Relaxed structures from a DFT study of a vacancy of O at the 180° domain wall on (010) in polar orthorhombic (Pca21) Hf0.5Zr0.5O2

They can include metastable forms and reference structures, such as a clean host or a free molecule. Learned potentials proposed many of the starting structures, and made any amorphous part.

The defect with the wall at one place (Hf36O143Zr36, charge +2), relaxed in r2SCAN+rVV10:
215
Lattice="5.0629 5.2509 0 -5.0629 5.2509 0 -0.0001 0.0004 45.5355" pbc="T T T"
O -3.78 6.333 0.018
O 1.284 6.333 0.019
Hf 0.061 2.571 1.23
Hf 0.061 7.821 1.23
Zr -2.428 5.358 1.258
Zr 2.636 5.357 1.258
O 1.779 1.96 2.241
O 1.78 7.211 2.241
O -0.748 0.833 2.284
O -0.749 6.084 2.284
O -0.85 3.503 2.777
O -3.381 4.54 2.832
O 1.681 4.54 2.831
O -0.851 8.754 2.777
Zr -2.538 2.809 3.893
Zr 2.525 2.809 3.893
Hf -0.009 5.147 3.912
Hf -0.009 10.398 3.912
O -1.242 1.471 4.898
O -3.789 6.488 4.894
O 1.274 6.488 4.894
O -1.243 6.722 4.898
O -1.244 4.082 5.249
O 3.819 4.082 5.249
O 1.271 3.873 5.251
O 1.271 9.124 5.251
Hf 0.015 2.505 6.252
Zr -2.516 5.447 6.259
Zr 2.547 5.447 6.259
Hf 0.015 7.756 6.252
O 1.823 1.982 7.242
O 1.823 7.233 7.242
O -0.698 0.768 7.269
O -0.698 6.019 7.269
O -0.689 3.393 7.93
O -0.69 8.644 7.93
O -3.231 4.606 7.957
O 1.832 4.606 7.957
Zr -2.501 2.818 8.929
Zr 2.562 2.818 8.929
Hf 0.028 5.13 8.936
Hf 0.028 10.381 8.936
O -3.775 6.493 9.949
O 1.288 6.492 9.949
O -1.227 1.455 9.952
O -1.227 6.706 9.952
O 1.299 3.856 10.302
O -1.218 4.096 10.298
O 3.845 4.096 10.298
O 1.299 9.107 10.302
Hf 0.019 2.515 11.276
Zr -2.512 5.429 11.298
Zr 2.551 5.429 11.299
Hf 0.019 7.766 11.276
O -0.839 0.888 12.439
O 1.693 1.895 12.38
O -0.839 6.139 12.439
O 1.694 7.146 12.38
O -0.706 3.466 12.902
O -0.706 8.717 12.902
O -3.239 4.567 12.951
O 1.824 4.567 12.951
Zr -2.36 2.71 13.922
Zr -2.361 7.961 13.922
Hf -4.947 5.188 13.958
Hf 0.116 5.188 13.958
O -1.229 1.466 15.206
O 1.358 3.681 15.174
O -1.156 4.166 15.213
O 3.907 4.166 15.212
O -3.783 6.382 15.243
O 1.279 6.382 15.243
O -1.229 6.717 15.205
O 1.359 8.932 15.173
Hf 0.029 2.682 16.369
Zr -2.542 5.137 16.387
Zr 2.52 5.137 16.386
Hf 0.03 7.932 16.368
O -1.702 3.277 17.434
O -1.702 8.528 17.431
O -4.238 4.426 17.47
O 0.828 4.424 17.473
O 0.847 1.789 18.019
O 0.848 7.039 18.019
O -1.681 5.919 18.064
O 3.383 5.919 18.063
Zr -2.469 7.686 19.036
Zr 2.594 7.682 19.037
Hf 0.063 0.098 19.055
Hf 0.065 5.349 19.058
O 1.328 3.781 20.107
O -1.187 3.993 20.102
O 1.329 9.031 20.1
O -1.19 9.246 20.096
O -1.231 1.371 20.468
O -3.78 6.407 20.461
O 1.284 6.401 20.462
O -1.233 6.62 20.465
Hf 0.058 2.728 21.399
Zr -2.485 5.049 21.396
Zr 2.589 5.046 21.406
Hf 0.054 7.982 21.4
O -1.743 8.51 22.448
O -1.73 3.278 22.454
O 0.793 4.442 22.498
O -4.295 4.463 22.466
O 0.73 1.85 23.148
O 0.745 7.095 23.126
O -1.801 5.866 23.175
O 3.281 5.862 23.174
Hf 0.043 0.107 24.095
Hf 0.005 5.362 24.074
Zr -2.519 7.678 24.081
Zr 2.574 7.663 24.063
O 1.33 9.034 25.101
O 1.3 3.761 25.21
O -1.177 3.977 25.188
O -1.209 9.241 25.154
O -1.264 1.384 25.527
O -3.814 6.402 25.548
O 1.24 6.388 25.499
O -1.267 6.666 25.502
Zr -2.471 5.06 26.446
Zr 2.54 5.064 26.393
Hf 0.082 7.98 26.418
Hf 0.023 2.699 26.51
O -4.167 4.401 27.482
O -1.642 3.371 27.618
O 0.938 4.3 27.69
O -1.488 8.781 27.664
O -1.731 6.028 28.107
O 3.146 6.02 28.108
O 0.721 7.078 28.152
O 0.724 1.678 28.302
Hf 4.769 5.143 28.914
Zr -2.605 7.797 29.047
Hf -0.079 5.339 29.12
Zr 2.471 7.75 29.181
O 3.623 4.037 30.223
O 1.107 9.141 30.167
O 1.131 3.599 30.302
O -1.39 4.118 30.251
O -1.158 1.39 30.466
O 1.102 6.393 30.536
O -1.687 6.711 30.58
Zr 2.399 5.053 31.616
Hf -0.164 8.005 31.566
Hf -0.223 2.841 31.651
Zr -2.676 5.073 31.689
O 0.582 9.722 32.53
O -1.962 3.364 32.578
O 3.204 3.354 32.603
O 0.633 4.498 32.628
O 0.83 1.728 32.952
O 3.237 6.021 33.178
O 0.649 7.122 33.2
O -1.808 5.943 33.252
Hf -0.103 0.129 34.257
Hf -0.073 5.409 34.319
Zr -2.596 7.702 34.276
Zr 2.411 7.7 34.327
O 1.144 3.796 35.213
O -1.378 4.035 35.216
O 3.69 4.044 35.22
O 1.129 9.078 35.213
O -3.893 6.45 35.518
O -1.327 1.393 35.58
O 1.192 6.461 35.616
O -1.335 6.659 35.619
Hf -0.091 2.776 36.631
Zr -2.627 5.092 36.644
Zr 2.452 5.069 36.659
Hf -0.087 8.037 36.651
O -1.909 3.291 37.556
O 3.167 3.292 37.576
O 0.621 4.52 37.588
O 0.62 9.78 37.59
O 0.676 1.871 38.24
O -1.861 5.923 38.29
O 3.208 5.934 38.285
O 0.655 7.135 38.27
Hf -0.049 0.149 39.329
Hf -0.05 5.397 39.325
Zr -2.58 7.706 39.328
Zr 2.48 7.714 39.323
O 1.189 3.819 40.268
O -1.326 4.032 40.269
O 3.739 4.034 40.27
O 1.189 9.074 40.271
O -1.288 1.411 40.632
O -3.836 6.444 40.63
O 1.229 6.443 40.632
O -1.288 6.658 40.638
Hf -0.024 2.759 41.67
Zr -2.559 5.096 41.689
Zr 2.504 5.097 41.687
Hf -0.023 8.009 41.669
O -1.762 3.333 42.671
O 0.767 4.444 42.715
O -1.762 8.583 42.671
O 0.768 9.695 42.716
O 0.745 1.837 43.261
O -1.782 5.934 43.3
O 3.282 5.936 43.297
O 0.744 7.088 43.262
Zr 2.449 2.54 44.338
Zr 2.448 7.791 44.339
Hf -0.049 0.087 44.355
Hf -0.049 5.337 44.356
O -1.233 1.563 45.521
O 1.224 3.788 45.502
O -1.286 4.111 45.527
O 3.777 4.111 45.526
O -1.232 6.814 45.522
O 1.224 9.039 45.503

The defect with the wall at one place (Hf36O143Zr36, charge +2), relaxed in r2SCAN+rVV10:
215
Lattice="5.0629 5.2509 0 -5.0629 5.2509 0 -0.0001 0.0004 45.5355" pbc="T T T"
O 1.238 3.783 -0.001
O -1.27 4.107 0.038
O 3.793 4.107 0.038
O -3.878 6.33 0.016
O 1.185 6.33 0.017
O 1.238 9.034 -0.001
Hf -0.001 2.563 1.177
Zr -2.491 5.36 1.196
Zr 2.572 5.36 1.196
Hf 0 7.814 1.177
O 1.737 1.974 2.233
O 1.737 7.224 2.233
O -0.794 6.071 2.275
O 4.271 6.07 2.272
O -0.814 3.464 2.817
O -0.814 8.715 2.818
O -3.35 4.575 2.862
O 1.714 4.576 2.863
Zr -2.553 2.812 3.844
Zr 2.512 2.812 3.843
Hf -0.023 5.15 3.866
Hf -0.024 10.4 3.865
O -1.276 1.466 4.898
O -3.821 6.503 4.896
O 1.24 6.502 4.898
O -1.276 6.721 4.904
O 1.278 3.878 5.265
O -1.239 4.091 5.261
O 3.825 4.089 5.264
O 1.277 9.132 5.263
Hf 0.001 2.51 6.201
Zr -2.53 5.455 6.206
Zr 2.534 5.453 6.21
Hf 0.002 7.769 6.208
O 1.816 7.241 7.238
O -0.705 0.779 7.269
O 1.802 1.983 7.256
O -0.713 6.041 7.276
O -0.673 3.398 7.929
O -3.209 4.636 7.97
O 1.854 4.627 7.973
O -0.66 8.646 7.951
Zr -2.49 2.847 8.871
Zr 2.573 2.832 8.889
Hf 0.032 5.129 8.885
Hf 0.043 10.399 8.9
O -1.231 1.469 9.916
O 1.275 6.525 9.921
O -3.766 6.51 9.996
O -1.24 6.704 9.955
O -3.724 3.891 10.327
O 1.326 3.858 10.324
O -1.191 4.105 10.305
O 3.875 4.096 10.314
Hf 0.017 2.508 11.249
Zr 2.561 5.47 11.221
Hf 0.065 7.759 11.202
Zr -2.474 5.441 11.273
O -0.766 0.807 12.313
O 1.82 7.248 12.314
O -0.735 6.129 12.381
O 1.662 1.865 12.501
O -0.713 3.464 12.906
O 1.85 4.614 12.938
O -0.622 8.722 12.919
O -3.166 4.612 13.053
Zr 2.71 2.888 13.867
Hf 0.088 5.119 13.929
Hf 0.076 10.368 13.866
Zr -2.406 2.819 13.951
O -0.835 1.515 14.962
O 1.372 6.45 15.004
O -1.36 6.71 15.063
O 1.342 3.656 15.227
O -1.128 4.102 15.316
O 3.883 4.171 15.274
O -3.715 3.945 15.37
Hf 0.011 7.801 16.339
Zr 2.582 5.391 16.433
Hf 0.023 2.619 16.48
Zr -2.285 5.209 16.632
O -3.316 7.023 17.203
O 1.747 7.178 17.364
O -0.846 0.893 17.461
O -0.68 6.133 17.468
O -1.072 3.62 17.868
O 1.517 4.394 17.859
O -0.941 8.748 17.877
O -3.474 4.499 18.073
Zr 2.467 2.753 19.018
Zr -2.66 2.778 19.115
Hf -0.062 5.116 19.146
Hf -0.109 10.371 19.092
O -1.301 1.466 20.046
O 1.229 6.436 20.034
O -3.844 6.461 19.984
O -1.302 6.694 20.021
O 1.172 3.816 20.327
O 3.678 4.036 20.338
O -1.355 4.049 20.387
O 1.135 9.092 20.431
Hf -0.065 2.482 21.444
Zr -2.623 5.416 21.454
Zr 2.484 5.41 21.475
Hf -0.09 7.716 21.465
O 1.741 1.954 22.363
O -0.795 5.969 22.398
O 4.293 5.972 22.392
O 1.725 7.196 22.384
O -0.847 8.64 23.047
O -0.826 3.365 23.062
O 1.676 4.549 23.069
O -3.364 4.564 23.094
Zr -2.632 2.783 24.134
Zr 2.425 2.781 24.136
Hf -0.107 5.098 24.136
Hf -0.097 10.352 24.144
O -1.33 1.425 25.073
O -3.878 6.461 25.076
O 1.183 6.455 25.075
O -1.331 6.68 25.072
O 1.141 3.836 25.435
O -1.375 4.052 25.437
O 3.686 4.05 25.43
O 1.139 9.087 25.439
Hf -0.113 2.486 26.483
Zr -2.64 5.401 26.502
Zr 2.422 5.4 26.499
Hf -0.113 7.734 26.482
O 1.632 1.916 27.475
O -0.899 6.048 27.52
O 4.165 6.048 27.519
O 1.632 7.166 27.475
O -0.873 3.411 28.067
O -3.41 4.557 28.103
O 1.651 4.557 28.101
O -0.873 8.663 28.065
Zr -2.571 2.704 29.151
Zr 2.493 2.705 29.151
Hf -0.073 5.161 29.169
Hf -0.073 10.412 29.168
O -1.327 1.464 30.302
O 1.111 3.682 30.327
O -3.88 6.381 30.324
O 1.183 6.381 30.325
O -1.327 6.715 30.301
O 1.111 8.932 30.327
O -1.406 4.166 30.36
O 3.657 4.166 30.359
Hf -0.165 2.667 31.581
Zr -2.744 5.145 31.613
Zr 2.32 5.145 31.613
Hf -0.165 7.918 31.581
O -1.868 3.297 32.588
O 0.66 4.396 32.632
O -1.868 8.548 32.587
O 0.66 9.646 32.632
O 0.795 1.723 33.097
O 0.795 6.974 33.097
O -1.738 5.969 33.155
O 3.324 5.969 33.155
Zr -2.597 7.685 34.24
Zr 2.466 7.685 34.24
Hf -0.064 0.098 34.258
Hf -0.064 5.349 34.258
O 1.173 3.77 35.237
O -1.345 4.011 35.233
O 3.718 4.01 35.233
O 1.173 9.021 35.237
O -3.882 6.411 35.583
O 1.181 6.411 35.583
O -1.333 6.625 35.587
O 3.729 6.625 35.587
Hf -0.074 2.738 36.599
Zr -2.607 5.05 36.607
Zr 2.456 5.05 36.607
Hf -0.074 7.989 36.599
O -1.877 3.263 37.578
O 0.644 4.477 37.605
O -1.877 8.514 37.578
O 0.644 9.728 37.605
O 0.654 1.852 38.266
O -1.869 5.89 38.293
O 3.194 5.89 38.293
O 0.654 7.103 38.266
Hf -0.059 0.117 39.283
Hf -0.06 5.368 39.283
Zr -2.593 7.677 39.277
Zr 2.47 7.677 39.277
O 1.199 3.793 40.285
O -1.316 4.002 40.283
O 3.747 4.002 40.283
O 1.199 9.044 40.285
O -1.319 1.387 40.64
O -3.866 6.404 40.636
O 1.197 6.404 40.636
O -1.319 6.638 40.64
Hf -0.036 2.731 41.62
Zr -2.57 5.069 41.643
Zr 2.493 5.069 41.643
Hf -0.037 7.982 41.62
O -1.726 3.338 42.702
O -1.726 8.589 42.702
O 0.805 4.375 42.758
O 0.805 9.626 42.758
O 0.705 1.793 43.247
O 0.705 7.044 43.247
O -1.826 5.918 43.295
O 3.237 5.918 43.294
Zr 2.377 2.529 44.274
Hf -0.103 5.315 44.306
Hf 4.96 5.316 44.305
Zr 2.377 7.78 44.274
O -1.328 1.561 45.511
O -1.328 6.812 45.511

The defect with the wall at one place (Hf36O143Zr36, charge +2), relaxed in r2SCAN+rVV10:
215
Lattice="5.0629 5.2509 0 -5.0629 5.2509 0 -0.0001 0.0004 45.5355" pbc="T T T"
O 1.251 3.771 0.006
O -1.261 4.091 0.018
O 3.802 4.091 0.018
O -3.846 6.319 0.012
O 1.217 6.319 0.012
O 1.251 9.022 0.006
Hf 0.025 2.541 1.189
Zr -2.477 5.334 1.207
Zr 2.586 5.334 1.207
Hf 0.025 7.792 1.189
O 1.751 1.935 2.239
O 1.751 7.186 2.239
O -0.774 6.035 2.275
O 4.289 6.035 2.274
O -0.816 3.431 2.815
O -0.816 8.682 2.816
O -3.347 4.534 2.862
O 1.715 4.534 2.862
Zr -2.547 2.774 3.86
Zr 2.516 2.774 3.86
Hf -0.02 5.11 3.876
Hf -0.02 10.361 3.876
O -1.272 1.424 4.907
O -3.817 6.458 4.905
O 1.245 6.457 4.904
O -1.272 6.676 4.909
O 1.274 3.833 5.268
O -1.24 4.046 5.266
O 3.823 4.046 5.266
O 1.274 9.085 5.267
Hf -0.001 2.467 6.22
Zr -2.532 5.405 6.226
Zr 2.531 5.405 6.226
Hf 0 7.718 6.22
O 1.798 1.931 7.259
O -0.719 5.987 7.286
O 4.345 5.984 7.281
O 1.804 7.186 7.253
O -0.685 3.34 7.947
O -0.682 8.593 7.949
O -3.223 4.573 7.976
O 1.838 4.57 7.975
Zr -2.504 2.778 8.9
Zr 2.561 2.778 8.9
Hf 0.024 5.082 8.908
Hf 0.026 10.337 8.908
O -1.25 1.404 9.96
O -3.793 6.452 9.976
O 1.266 6.451 9.954
O -1.252 6.657 9.971
O 1.315 3.804 10.332
O -1.204 4.05 10.322
O 3.86 4.049 10.319
O 1.315 9.066 10.329
Hf 0.019 7.719 11.248
Hf 0.015 2.455 11.254
Zr -2.511 5.385 11.275
Zr 2.549 5.386 11.267
O 1.68 1.835 12.431
O -0.819 6.084 12.436
O 4.247 6.06 12.419
O 1.719 7.11 12.351
O -0.694 3.403 12.926
O -0.664 8.664 12.94
O -3.194 4.537 13.004
O 1.844 4.519 12.99
Zr -2.397 2.696 13.887
Hf -4.936 5.137 13.947
Hf 0.09 5.079 13.92
Zr -2.356 7.969 13.905
O -1.189 1.475 15.105
O 1.298 6.322 15.123
O -1.213 6.705 15.173
O 1.384 8.871 15.249
O 1.371 3.593 15.282
O -1.115 4.099 15.323
O 3.923 4.142 15.271
O -3.791 6.264 15.352
Zr 2.528 5.23 16.32
Hf 0.029 2.493 16.433
Zr -2.439 5.177 16.435
Hf 0.083 7.792 16.359
O 3.728 6.254 17.64
O -3.692 4.158 17.718
O 1.389 4.183 17.748
O 1.222 6.785 17.75
O -1.11 8.868 17.725
O -1.14 3.587 17.799
O -1.319 6.263 17.826
O 1.104 1.508 18.068
Hf -0.118 10.363 18.805
Hf 0.042 5.149 18.936
Zr -2.489 7.912 18.927
Zr -2.528 2.633 18.977
O -1.106 1.502 20.22
O 1.143 3.564 20.211
O -1.35 4.249 20.23
O 3.667 4.179 20.155
O 1.157 9.053 20.163
O 1.084 6.365 20.333
O -1.769 6.808 20.498
Zr 2.366 5.107 21.522
Hf -0.167 7.998 21.482
Hf -0.238 2.835 21.555
Zr -2.669 5.146 21.622
O -1.919 3.437 22.526
O 3.236 3.419 22.529
O 0.612 9.71 22.47
O 0.678 4.479 22.558
O 0.901 1.715 22.804
O 3.323 6.109 23.003
O -1.73 6.013 23.142
O 0.733 7.092 23.055
Hf -0.098 0.142 24.146
Hf -0.057 5.42 24.228
Zr -2.592 7.735 24.165
Zr 2.424 7.734 24.22
O 1.144 3.806 25.132
O -1.375 4.073 25.137
O 3.688 4.081 25.128
O 1.131 9.084 25.125
O -3.892 6.463 25.404
O -1.33 1.421 25.47
O 1.195 6.477 25.513
O -1.333 6.691 25.519
Hf -0.099 2.796 26.539
Zr -2.635 5.117 26.548
Zr 2.448 5.088 26.567
Hf -0.09 8.058 26.558
O -1.919 3.308 27.464
O 3.16 3.31 27.483
O 0.613 4.542 27.495
O 0.611 9.806 27.494
O 0.672 1.889 28.15
O -1.866 5.941 28.202
O 3.206 5.955 28.196
O 0.651 7.153 28.18
Hf -0.051 0.172 29.24
Hf -0.053 5.42 29.235
Zr -2.582 7.716 29.236
Zr 2.478 7.725 29.232
O 1.186 3.848 30.16
O -1.329 4.033 30.161
O 3.735 4.035 30.162
O 1.187 9.104 30.162
O -1.299 1.403 30.556
O -3.847 6.484 30.554
O 1.218 6.481 30.556
O -1.3 6.65 30.562
Hf -0.051 2.796 31.572
Zr -2.584 5.086 31.58
Zr 2.478 5.087 31.578
Hf -0.051 8.046 31.571
O -1.886 3.29 32.508
O 0.637 4.541 32.534
O -1.886 8.54 32.507
O 0.637 9.792 32.535
O 0.658 1.902 33.229
O 0.658 7.153 33.23
O -1.861 5.922 33.258
O 3.203 5.923 33.255
Hf -0.032 0.163 34.264
Hf -0.032 5.413 34.265
Zr -2.563 7.708 34.258
Zr 2.499 7.708 34.258
O 1.216 3.844 35.207
O -1.3 4.018 35.206
O 3.763 4.019 35.206
O 1.215 9.095 35.207
O -1.285 1.39 35.605
O -3.831 6.471 35.602
O 1.232 6.471 35.602
O -1.285 6.641 35.605
Hf -0.028 2.782 36.595
Zr -2.561 5.077 36.602
Zr 2.502 5.077 36.602
Hf -0.028 8.034 36.596
O -1.854 3.286 37.559
O 0.669 4.52 37.587
O -1.854 8.537 37.559
O 0.669 9.771 37.587
O 0.669 1.891 38.27
O -1.85 5.911 38.297
O 3.213 5.912 38.297
O 0.669 7.142 38.27
Hf -0.03 0.145 39.286
Hf -0.03 5.396 39.286
Zr -2.561 7.702 39.279
Zr 2.502 7.702 39.279
O 1.225 3.818 40.276
O -1.289 4.021 40.274
O 3.774 4.021 40.274
O 1.225 9.069 40.276
O -1.288 1.405 40.637
O -3.833 6.432 40.633
O 1.23 6.432 40.633
O -1.288 6.656 40.637
Hf -0.009 2.751 41.627
Zr -2.544 5.084 41.643
Zr 2.518 5.084 41.643
Hf -0.009 8.002 41.627
O -1.718 3.345 42.692
O 0.815 4.404 42.743
O -1.718 8.596 42.692
O 0.815 9.655 42.743
O 0.722 1.817 43.256
O -1.804 5.93 43.294
O 3.259 5.93 43.294
O 0.722 7.068 43.256
Zr 2.413 2.529 44.287
Hf -0.085 5.318 44.311
Hf 4.978 5.318 44.311
Zr 2.413 7.78 44.287
O -1.302 1.545 45.521
O -1.302 6.796 45.521

The defect with the wall at one place (Hf36O143Zr36, charge +2), relaxed in r2SCAN+rVV10:
215
Lattice="5.0629 5.2509 0 -5.0629 5.2509 0 -0.0001 0.0004 45.5355" pbc="T T T"
O -1.233 4.111 0.016
O 3.83 4.111 0.016
O -3.794 6.339 0.012
O 1.269 6.339 0.013
Hf 0.063 2.577 1.191
Zr -2.421 5.369 1.216
Zr 2.642 5.369 1.216
Hf 0.063 7.828 1.191
O 1.799 1.99 2.225
O 1.799 7.24 2.225
O -0.732 0.837 2.268
O -0.732 6.088 2.269
O -0.787 3.491 2.798
O -3.322 4.583 2.848
O 1.741 4.583 2.848
O -0.787 8.742 2.798
Zr -2.514 2.83 3.86
Zr 2.549 2.83 3.86
Hf 0.016 5.164 3.883
Hf 0.016 10.415 3.883
O -1.231 1.485 4.893
O -3.778 6.518 4.89
O 1.284 6.518 4.89
O -1.231 6.736 4.894
O -3.759 3.899 5.255
O 1.304 3.899 5.255
O -1.212 4.103 5.255
O 3.851 4.103 5.255
Hf 0.035 2.53 6.222
Zr -2.495 5.473 6.226
Zr 2.568 5.473 6.225
Hf 0.035 7.78 6.222
O 1.853 2.013 7.233
O 1.853 7.264 7.232
O -0.667 0.791 7.259
O -0.669 6.044 7.262
O -0.649 3.409 7.941
O -0.648 8.661 7.942
O -3.192 4.648 7.968
O 1.872 4.648 7.968
Zr -2.483 2.858 8.901
Zr 2.581 2.858 8.901
Hf 0.049 5.154 8.914
Hf 0.048 10.404 8.912
O -1.219 1.469 9.925
O -3.764 6.548 9.928
O 1.297 6.547 9.928
O -1.218 6.724 9.933
O -3.734 3.918 10.322
O 1.329 3.914 10.322
O -1.189 4.104 10.318
O 3.875 4.102 10.32
Hf 0.049 2.53 11.242
Zr -2.48 5.485 11.249
Hf 0.052 7.788 11.249
Zr 2.585 5.483 11.253
O -0.655 0.805 12.309
O 1.848 2.005 12.302
O -0.666 6.07 12.32
O 1.868 7.266 12.279
O -0.62 3.422 12.972
O -3.152 4.666 13.017
O 1.907 4.652 13.015
O -0.602 8.67 12.994
Zr -2.438 2.872 13.918
Zr 2.633 2.856 13.932
Hf -4.964 5.18 13.946
Hf 0.085 5.152 13.927
O -1.181 1.506 14.97
O 1.32 6.542 14.973
O -1.189 6.737 15.02
O -3.718 6.524 15.071
O -1.138 4.146 15.35
O 3.923 4.142 15.341
O -3.674 3.902 15.367
O 1.377 3.867 15.356
Hf 0.064 2.544 16.309
Zr -2.427 5.456 16.344
Zr 2.593 5.483 16.269
Hf 0.103 7.8 16.255
O -0.817 0.898 17.396
O 1.788 7.229 17.395
O -0.78 6.238 17.522
O 1.626 1.844 17.623
O -0.689 3.538 17.929
O -0.613 8.816 17.911
O 1.856 4.594 17.957
O -3.136 4.602 18.069
Hf -4.938 5.2 18.88
Zr -2.261 8.126 18.911
Zr -2.331 2.792 18.978
Hf 0.162 5.171 18.979
O -0.709 1.595 20.015
O 1.459 6.413 20.119
O 1.399 3.618 20.268
O -3.688 3.836 20.312
O -1.103 4.221 20.341
O 3.916 4.289 20.258
O -1.329 6.815 20.258
Zr 2.506 5.213 21.548
Hf 0.037 7.944 21.488
Hf -0.002 2.726 21.556
Zr -2.4 5.157 21.686
O 1.482 1.584 22.338
O 1.157 4.235 22.747
O 3.903 6.307 22.699
O 1.352 6.847 22.67
O -1.343 8.876 22.701
O -1.372 3.655 22.784
O -3.891 4.213 22.767
O -1.158 6.283 22.868
Zr -2.543 7.741 24.046
Hf 4.936 5.14 24.062
Zr 2.473 7.776 24.122
Hf -0.04 5.191 24.18
O -3.802 6.224 25.078
O 1.12 3.564 25.196
O -1.398 4.116 25.244
O 3.637 4.067 25.184
O 1.115 8.839 25.223
O -1.307 1.413 25.348
O 1.218 6.283 25.33
O -1.337 6.689 25.401
Hf -0.182 2.706 26.575
Zr -2.713 5.117 26.558
Zr 2.406 5.05 26.585
Hf -0.134 7.915 26.583
O -1.889 3.317 27.526
O 0.657 4.426 27.531
O -1.854 8.555 27.53
O 0.627 9.688 27.512
O 0.832 1.72 27.999
O -1.737 5.952 28.116
O 3.327 5.974 28.109
O 0.787 7.006 28.098
Hf -0.04 0.094 29.222
Hf -0.038 5.347 29.233
Zr -2.563 7.662 29.224
Zr 2.492 7.674 29.237
O 1.184 3.763 30.155
O -1.331 4.002 30.17
O 3.733 4.001 30.161
O 1.183 9.024 30.158
O -1.282 1.358 30.529
O -3.837 6.412 30.506
O 1.229 6.41 30.537
O -1.286 6.609 30.535
Hf -0.046 2.74 31.575
Zr -2.581 5.042 31.589
Zr 2.487 5.037 31.588
Hf -0.045 7.99 31.577
O -1.869 3.245 32.505
O 0.656 4.486 32.532
O -1.866 8.493 32.506
O 0.653 9.739 32.53
O 0.7 1.841 33.204
O -1.827 5.884 33.24
O 3.236 5.887 33.238
O 0.692 7.098 33.214
Hf -0.009 0.119 34.267
Hf -0.008 5.369 34.266
Zr -2.541 7.668 34.264
Zr 2.52 7.669 34.264
O 1.234 3.802 35.199
O -1.283 3.984 35.198
O 3.78 3.984 35.198
O 1.233 9.054 35.199
O -1.258 1.354 35.593
O -3.806 6.433 35.591
O 1.258 6.432 35.593
O -1.258 6.605 35.594
Hf -0.006 2.749 36.599
Zr -2.538 5.045 36.61
Zr 2.525 5.044 36.61
Hf -0.006 8 36.599
O -1.83 3.255 37.55
O 0.691 4.492 37.577
O -1.83 8.505 37.55
O 0.691 9.743 37.577
O 0.704 1.861 38.259
O -1.817 5.888 38.287
O 3.246 5.888 38.286
O 0.704 7.112 38.26
Hf 0.003 0.122 39.289
Hf 0.003 5.373 39.289
Zr -2.53 7.68 39.285
Zr 2.533 7.68 39.286
O 1.253 3.8 40.264
O -1.263 4.003 40.263
O 3.8 4.003 40.263
O 1.253 9.051 40.264
O -1.25 1.385 40.628
O -3.797 6.417 40.625
O 1.266 6.417 40.625
O -1.25 6.636 40.628
Hf 0.022 2.739 41.627
Hf 0.022 7.99 41.627
Zr -2.511 5.073 41.651
Zr 2.552 5.072 41.651
O -1.697 3.324 42.673
O -4.231 4.405 42.724
O 0.832 4.405 42.724
O -1.697 8.575 42.673
O 0.765 1.812 43.246
O 0.765 7.063 43.246
O -1.766 5.914 43.291
O 3.297 5.914 43.291
Hf -0.032 0.074 44.319
Hf -0.032 5.325 44.319
Zr -2.612 7.785 44.292
Zr 2.451 7.785 44.292
O -1.243 1.565 45.503
O 1.274 3.793 45.505
O -1.243 6.816 45.503
O 1.274 9.044 45.505
